Relaxed structures: Fm-3m InTe(111) on P-6m2 WC(10-11)

4 cells of InTe(111) on 6 of WC(10-11), with [1-21] along [10-1-2]; the film is strained by −0.2% and −0.6% in the plane and +0.5% along its normal. The learned potential PET-MAD placed the film on the substrate, for up to three pairs of terminations. DFT then relaxed up to 6 Å on each side of the interface, with the rest of the substrate held and the rest of the film rigid, and the same atoms of each slab alone.

The interface (42 C, 16 In, 16 Te and 42 W atoms), relaxed in r2SCAN+rVV10:
116
Lattice="0 7.5774 0 -8.7147 0 0 0 0 40.32" pbc="T T F"
C -5.812 2.945 6.798
C -2.908 2.945 6.798
C -0.003 2.945 6.798
C -7.265 6.734 6.798
C -4.36 6.734 6.798
C -1.455 6.734 6.798
W -7.26 1.397 7.085
W -4.355 1.397 7.085
W -1.45 1.397 7.085
W -8.713 5.185 7.085
W -5.808 5.185 7.085
W -2.903 5.185 7.085
C -5.81 0.858 8.641
C -2.905 0.858 8.641
C -0.001 0.858 8.641
C -7.263 4.646 8.641
C -4.358 4.646 8.641
C -1.453 4.646 8.641
W -5.811 3.023 8.933
W -2.906 3.023 8.933
W -0.001 3.023 8.933
W -7.263 6.812 8.933
W -4.358 6.812 8.933
W -1.453 6.812 8.933
C -7.264 2.512 10.537
C -4.359 2.512 10.537
C -1.454 2.512 10.537
C -5.811 6.301 10.537
C -2.906 6.301 10.537
C -0.001 6.301 10.537
W -5.81 0.901 10.84
W -2.905 0.901 10.84
W 0 0.901 10.84
W -7.262 4.69 10.84
W -4.357 4.69 10.84
W -1.452 4.69 10.84
C -7.262 0.393 12.419
C -4.357 0.393 12.419
C -1.452 0.393 12.419
C -5.81 4.182 12.419
C -2.905 4.182 12.419
C 0 4.182 12.419
W -7.262 2.566 12.733
W -4.357 2.566 12.733
W -1.452 2.566 12.733
W -5.81 6.355 12.733
W -2.905 6.355 12.733
W 0 6.355 12.733
C -8.712 2.063 14.311
C -5.812 2.063 14.312
C -2.905 2.062 14.296
C -7.262 5.852 14.318
C -4.36 5.852 14.301
C -1.45 5.852 14.301
W -7.262 0.445 14.616
W -4.358 0.45 14.603
W -1.452 0.45 14.603
W -8.711 4.234 14.613
W -5.813 4.234 14.613
W -2.905 4.237 14.599
C -7.262 3.741 16.217
C -4.367 3.747 16.175
C -1.443 3.747 16.175
C -8.703 7.533 16.203
C -5.822 7.533 16.203
C -2.905 7.533 16.157
W -8.711 2.118 16.517
W -5.813 2.118 16.517
W -2.905 2.115 16.483
W -7.262 5.891 16.528
W -4.36 5.908 16.492
W -1.45 5.908 16.492
C -7.262 1.621 18.041
C -4.341 1.613 18.025
C -1.469 1.613 18.025
C -5.79 5.41 18.037
C -2.905 5.41 18.033
C -0.019 5.41 18.037
W -2.905 0.044 18.318
W -4.295 3.814 18.306
W -1.514 3.815 18.306
W -5.771 7.568 18.328
W -0.039 7.568 18.328
W -7.262 3.769 18.395
Te -5.453 3.43 20.718
Te -0.358 3.428 20.717
Te -7.264 7.224 20.705
Te -2.909 7.377 20.982
In -2.905 4.669 22.327
In -5.108 1.036 22.53
In -0.708 1.034 22.53
In -7.264 4.915 22.606
Te -2.908 2.206 24.406
Te -7.266 2.301 24.369
Te -5.083 6.069 24.371
Te -0.732 6.068 24.372
In -5.087 3.566 26.15
In -0.729 3.566 26.15
In -7.265 7.354 26.15
In -2.908 7.354 26.15
Te -5.087 1.04 27.948
Te -0.729 1.04 27.948
Te -7.265 4.828 27.948
Te -2.908 4.828 27.948
In -7.264 2.303 29.781
In -2.906 2.303 29.781
In -5.085 6.091 29.781
In -0.728 6.091 29.781
Te -5.086 3.568 31.587
Te -0.728 3.568 31.587
Te -7.264 7.357 31.587
Te -2.907 7.357 31.587
In -5.08 1.048 33.542
In -0.723 1.048 33.542
In -7.259 4.837 33.542
In -2.902 4.837 33.542

The strained slab of Fm-3m InTe(111) alone (16 In and 16 Te atoms), relaxed in r2SCAN+rVV10:
32
Lattice="0 7.5774 0 -8.7147 0 0 0 0 25.6" pbc="T T F"
Te -5.083 3.633 6.536
Te -0.725 3.633 6.536
Te -7.261 7.422 6.536
Te -2.904 7.422 6.536
In -5.083 1.103 7.943
In -0.726 1.103 7.943
In -7.262 4.891 7.943
In -2.904 4.891 7.943
Te -7.267 2.3 10.017
Te -2.909 2.3 10.017
Te -5.088 6.089 10.017
Te -0.731 6.089 10.017
In -5.088 3.568 11.684
In -0.73 3.568 11.684
In -7.266 7.357 11.684
In -2.909 7.357 11.684
Te -5.088 1.042 13.482
Te -0.73 1.042 13.482
Te -7.266 4.831 13.482
Te -2.909 4.831 13.482
In -7.265 2.305 15.315
In -2.907 2.305 15.315
In -5.086 6.094 15.315
In -0.729 6.094 15.315
Te -5.087 3.571 17.12
Te -0.729 3.571 17.12
Te -7.265 7.359 17.12
Te -2.908 7.359 17.12
In -5.081 1.051 19.075
In -0.724 1.051 19.075
In -7.26 4.839 19.075
In -2.903 4.839 19.075

The interface (42 C, 16 In, 16 Te and 42 W atoms), relaxed in r2SCAN+rVV10:
116
Lattice="0 7.5774 0 -8.7147 0 0 0 0 40.32" pbc="T T F"
C -5.812 2.945 6.895
C -2.908 2.945 6.895
C -0.003 2.945 6.895
C -7.265 6.734 6.895
C -4.36 6.734 6.895
C -1.455 6.734 6.895
W -7.26 1.397 7.182
W -4.355 1.397 7.182
W -1.45 1.397 7.182
W -8.713 5.185 7.182
W -5.808 5.185 7.182
W -2.903 5.185 7.182
C -5.81 0.858 8.738
C -2.905 0.858 8.738
C -0.001 0.858 8.738
C -7.263 4.646 8.738
C -4.358 4.646 8.738
C -1.453 4.646 8.738
W -5.811 3.023 9.03
W -2.906 3.023 9.03
W -0.001 3.023 9.03
W -7.263 6.812 9.03
W -4.358 6.812 9.03
W -1.453 6.812 9.03
C -7.264 2.512 10.633
C -4.359 2.512 10.633
C -1.454 2.512 10.633
C -5.811 6.301 10.633
C -2.906 6.301 10.633
C -0.001 6.301 10.633
W -5.81 0.901 10.938
W -2.905 0.901 10.938
W 0 0.901 10.938
W -7.262 4.69 10.938
W -4.357 4.69 10.938
W -1.452 4.69 10.938
C -7.262 0.393 12.516
C -4.357 0.393 12.516
C -1.452 0.393 12.516
C -5.81 4.182 12.516
C -2.905 4.182 12.516
C 0 4.182 12.516
W -7.262 2.566 12.83
W -4.357 2.566 12.83
W -1.452 2.566 12.83
W -5.81 6.355 12.83
W -2.905 6.355 12.83
W 0 6.355 12.83
C -8.713 2.056 14.39
C -5.81 2.053 14.404
C -2.907 2.056 14.39
C -7.261 5.85 14.418
C -4.359 5.85 14.418
C -1.453 5.851 14.403
W -7.261 0.442 14.705
W -4.359 0.442 14.705
W -1.453 0.446 14.698
W -8.712 4.241 14.701
W -5.81 4.238 14.707
W -2.908 4.242 14.701
C -7.253 3.731 16.29
C -4.367 3.731 16.288
C -1.453 3.742 16.278
C -8.711 7.518 16.296
C -5.811 7.507 16.327
C -2.91 7.518 16.296
W -8.709 2.115 16.561
W -5.81 2.105 16.596
W -2.912 2.115 16.561
W -7.262 5.888 16.633
W -4.359 5.889 16.632
W -1.453 5.91 16.6
C -1.453 1.653 18.035
C -7.266 1.581 18.134
C -4.355 1.583 18.134
C -2.897 5.412 18.141
C -0.009 5.411 18.143
C -5.812 5.356 18.209
W -2.904 0.063 18.404
W -0.001 0.062 18.403
W -7.299 3.721 18.429
W -4.325 3.723 18.428
W -1.454 3.792 18.39
W -5.809 7.577 18.411
In -7.663 5.891 20.362
In -3.925 5.88 20.366
In -1.416 1.82 20.463
In -5.797 3.087 20.843
Te -1.444 5.436 22.332
Te -7.901 1.663 22.527
Te -3.694 1.661 22.514
Te -5.805 5.482 22.732
In -1.445 0.262 24.172
In -8.089 4.136 24.246
In -3.514 4.13 24.238
In -5.793 0.477 24.347
Te -5.802 2.955 26.081
Te -1.444 2.955 26.081
Te -7.98 6.744 26.081
Te -3.623 6.744 26.081
In -7.98 1.692 27.88
In -3.623 1.692 27.88
In -5.802 5.481 27.88
In -1.444 5.481 27.88
Te -5.803 0.423 29.551
Te -1.446 0.423 29.551
Te -7.982 4.211 29.551
Te -3.625 4.211 29.551
In -5.801 2.981 31.649
In -1.444 2.981 31.649
In -7.98 6.77 31.649
In -3.622 6.77 31.649
Te -7.982 1.714 33.039
Te -3.624 1.714 33.039
Te -5.803 5.502 33.039
Te -1.446 5.502 33.039

The strained slab of Fm-3m InTe(111) alone (16 In and 16 Te atoms), relaxed in r2SCAN+rVV10:
32
Lattice="0 7.5774 0 -8.7147 0 0 0 0 25.6" pbc="T T F"
In -6.101 3.482 6.545
In -1.744 3.479 6.543
In -8.277 7.266 6.544
In -3.922 7.267 6.544
Te -8.28 2.182 8.473
Te -3.923 2.183 8.473
Te -6.101 5.972 8.475
Te -1.743 5.971 8.473
In -6.102 0.942 10.29
In -1.744 0.941 10.288
In -8.28 4.729 10.289
In -3.922 4.729 10.289
Te -6.103 3.454 12.116
Te -1.745 3.454 12.116
Te -8.281 7.242 12.116
Te -3.924 7.242 12.116
In -8.281 2.191 13.914
In -3.924 2.191 13.914
In -6.103 5.979 13.914
In -1.745 5.979 13.914
Te -6.104 0.921 15.585
Te -1.747 0.921 15.585
Te -8.283 4.71 15.585
Te -3.925 4.71 15.585
In -6.102 3.48 17.683
In -1.745 3.48 17.683
In -8.281 7.268 17.683
In -3.923 7.268 17.683
Te -8.283 2.212 19.073
Te -3.925 2.212 19.073
Te -6.104 6.001 19.073
Te -1.747 6.001 19.073
